Relaxed surfaces of Nb2TiMoC4 (P21/m)

Miller indices refer to the conventional cell with roughly a = 6.2 Å, b = 3.1 Å, c = 8.8 Å, beta = 90.2°. A slab's termination, or an adsorbate's site, needn't be the most stable one. Unless it was free, the lattice is the bulk crystal's, which may come from another functional.

A (001) slab (8 C, 2 Mo, 4 Nb and 2 Ti atoms), relaxed in r2SCAN:
16
Lattice="3.1174 0 0 0 6.2582 0 0 0 21.3605" pbc="T T F"
C 2.338 2.347 7.354
C 2.338 5.481 7.374
Nb 0.779 0.787 7.526
Nb 0.779 3.916 7.549
C 0.779 0.764 9.572
C 0.779 3.936 9.561
Mo 2.338 2.32 9.668
Ti 2.338 5.51 9.664
Ti 0.779 0.758 11.697
Mo 0.779 3.948 11.692
C 2.338 2.332 11.8
C 2.338 5.505 11.789
Nb 2.338 2.352 13.812
Nb 2.338 5.482 13.834
C 0.779 0.788 13.987
C 0.779 3.922 14.007

A (001) slab with H added as an adsorbate (16 C, 1 H, 4 Mo, 8 Nb and 4 Ti atoms), relaxed in r2SCAN with the first 16 atoms held:
33
Lattice="6.2348 0 0 0 6.2582 0 0 0 21.3605" pbc="T T F"
C 2.338 2.347 6.104
C 5.455 2.347 6.104
C 2.338 5.481 6.124
C 5.455 5.481 6.124
Nb 0.779 0.787 6.276
Nb 3.897 0.787 6.276
Nb 0.779 3.916 6.299
Nb 3.897 3.916 6.299
C 0.779 0.764 8.322
C 3.897 0.764 8.322
C 0.779 3.936 8.311
C 3.897 3.936 8.311
Mo 2.338 2.32 8.418
Mo 5.455 2.32 8.418
Ti 2.338 5.51 8.414
Ti 5.455 5.51 8.414
Mo 0.656 3.917 10.329
Mo 4.05 3.908 10.44
Ti 3.915 0.745 10.466
Ti 0.77 0.751 10.463
C 2.337 2.354 10.55
C 2.345 5.441 10.536
C 5.465 5.531 10.529
C 5.477 2.278 10.567
Nb 2.357 2.32 12.555
Nb 5.465 2.303 12.6
Nb 2.355 5.443 12.575
Nb 5.482 5.444 12.6
C 0.8 0.749 12.727
C 3.913 0.747 12.749
C 3.922 3.885 12.744
C 0.805 3.875 13.294
H 0.844 3.809 14.41

A (001) slab with H added as an adsorbate (16 C, 1 H, 4 Mo, 8 Nb and 4 Ti atoms), relaxed in r2SCAN with the first 16 atoms held:
33
Lattice="6.2348 0 0 0 6.2582 0 0 0 21.3605" pbc="T T F"
C 2.338 2.347 6.104
C 5.455 2.347 6.104
C 2.338 5.481 6.124
C 5.455 5.481 6.124
Nb 0.779 0.787 6.276
Nb 3.897 0.787 6.276
Nb 0.779 3.916 6.299
Nb 3.897 3.916 6.299
C 0.779 0.764 8.322
C 3.897 0.764 8.322
C 0.779 3.936 8.311
C 3.897 3.936 8.311
Mo 2.338 2.32 8.418
Mo 5.455 2.32 8.418
Ti 2.338 5.51 8.414
Ti 5.455 5.51 8.414
Mo 0.923 3.944 10.442
Mo 3.753 3.944 10.442
Ti 0.819 0.728 10.468
Ti 3.857 0.728 10.468
C 5.455 2.345 10.521
C 2.338 5.534 10.511
C 5.455 5.454 10.539
C 2.338 2.287 10.565
Nb 5.455 2.335 12.514
Nb 2.338 2.329 12.599
Nb 5.455 5.463 12.577
C 0.765 0.775 12.718
C 3.911 0.775 12.718
C 0.78 3.896 12.739
C 3.896 3.896 12.739
Nb 2.338 5.459 12.762
H 2.338 5.545 14.586

A (001) slab (16 C, 4 Mo, 8 Nb and 4 Ti atoms), relaxed in r2SCAN with the first 16 atoms held:
32
Lattice="6.2348 0 0 0 6.2582 0 0 0 21.3605" pbc="T T F"
C 2.338 2.347 6.104
C 5.455 2.347 6.104
C 2.338 5.481 6.124
C 5.455 5.481 6.124
Nb 0.779 0.787 6.276
Nb 3.897 0.787 6.276
Nb 0.779 3.916 6.299
Nb 3.897 3.916 6.299
C 0.779 0.764 8.322
C 3.897 0.764 8.322
C 0.779 3.936 8.311
C 3.897 3.936 8.311
Mo 2.338 2.32 8.418
Mo 5.455 2.32 8.418
Ti 2.338 5.51 8.414
Ti 5.455 5.51 8.414
Ti 0.765 0.764 10.445
Ti 3.91 0.763 10.445
Mo 0.653 3.923 10.432
Mo 4.023 3.925 10.433
C 2.338 2.351 10.54
C 2.338 5.461 10.531
C 5.455 5.538 10.533
C 5.454 2.285 10.561
Nb 2.339 2.346 12.539
Nb 5.455 2.33 12.584
Nb 2.338 5.465 12.56
Nb 5.456 5.475 12.59
C 0.783 0.773 12.735
C 3.894 0.773 12.734
C 0.776 3.907 12.749
C 3.901 3.908 12.749

A (001) slab (16 C, 4 Mo, 8 Nb and 4 Ti atoms), relaxed in HSE06+D4 with the first 16 atoms held:
32
Lattice="6.2348 0 0 0 6.2582 0 0 0 21.3605" pbc="T T F"
C 2.338 2.347 6.104
C 5.455 2.347 6.104
C 2.338 5.481 6.124
C 5.455 5.481 6.124
Nb 0.779 0.787 6.276
Nb 3.897 0.787 6.276
Nb 0.779 3.916 6.299
Nb 3.897 3.916 6.299
C 0.779 0.764 8.322
C 3.897 0.764 8.322
C 0.779 3.936 8.311
C 3.897 3.936 8.311
Mo 2.338 2.32 8.418
Mo 5.455 2.32 8.418
Ti 2.338 5.51 8.414
Ti 5.455 5.51 8.414
Ti 0.765 0.775 10.415
Ti 3.911 0.774 10.416
Mo 0.632 3.916 10.409
Mo 4.044 3.917 10.409
C 5.455 2.277 10.525
C 2.338 2.355 10.507
C 2.338 5.463 10.495
C 5.456 5.547 10.493
Nb 5.456 2.333 12.528
Nb 2.338 2.355 12.48
Nb 2.338 5.466 12.504
Nb 5.456 5.477 12.528
C 0.784 0.773 12.662
C 3.893 0.773 12.662
C 0.775 3.91 12.692
C 3.901 3.91 12.692

A (001) slab with H added as an adsorbate (16 C, 1 H, 4 Mo, 8 Nb and 4 Ti atoms), relaxed in HSE06+D4 with the first 16 atoms held:
33
Lattice="6.2348 0 0 0 6.2582 0 0 0 21.3605" pbc="T T F"
C 2.338 2.347 6.104
C 5.455 2.347 6.104
C 2.338 5.481 6.124
C 5.455 5.481 6.124
Nb 0.779 0.787 6.276
Nb 3.897 0.787 6.276
Nb 0.779 3.916 6.299
Nb 3.897 3.916 6.299
C 0.779 0.764 8.322
C 3.897 0.764 8.322
C 0.779 3.936 8.311
C 3.897 3.936 8.311
Mo 2.338 2.32 8.418
Mo 5.455 2.32 8.418
Ti 2.338 5.51 8.414
Ti 5.455 5.51 8.414
Mo 0.648 3.912 10.306
Ti 3.914 0.748 10.431
Ti 0.769 0.761 10.43
Mo 4.071 3.899 10.406
C 5.478 2.267 10.529
C 2.34 2.353 10.515
C 2.349 5.441 10.492
C 5.466 5.535 10.483
Nb 2.364 2.319 12.49
Nb 5.459 2.289 12.536
Nb 2.363 5.443 12.508
Nb 5.485 5.44 12.528
C 0.805 0.744 12.65
C 3.917 0.741 12.679
C 3.926 3.881 12.678
C 0.807 3.871 13.184
H 0.841 3.778 14.297
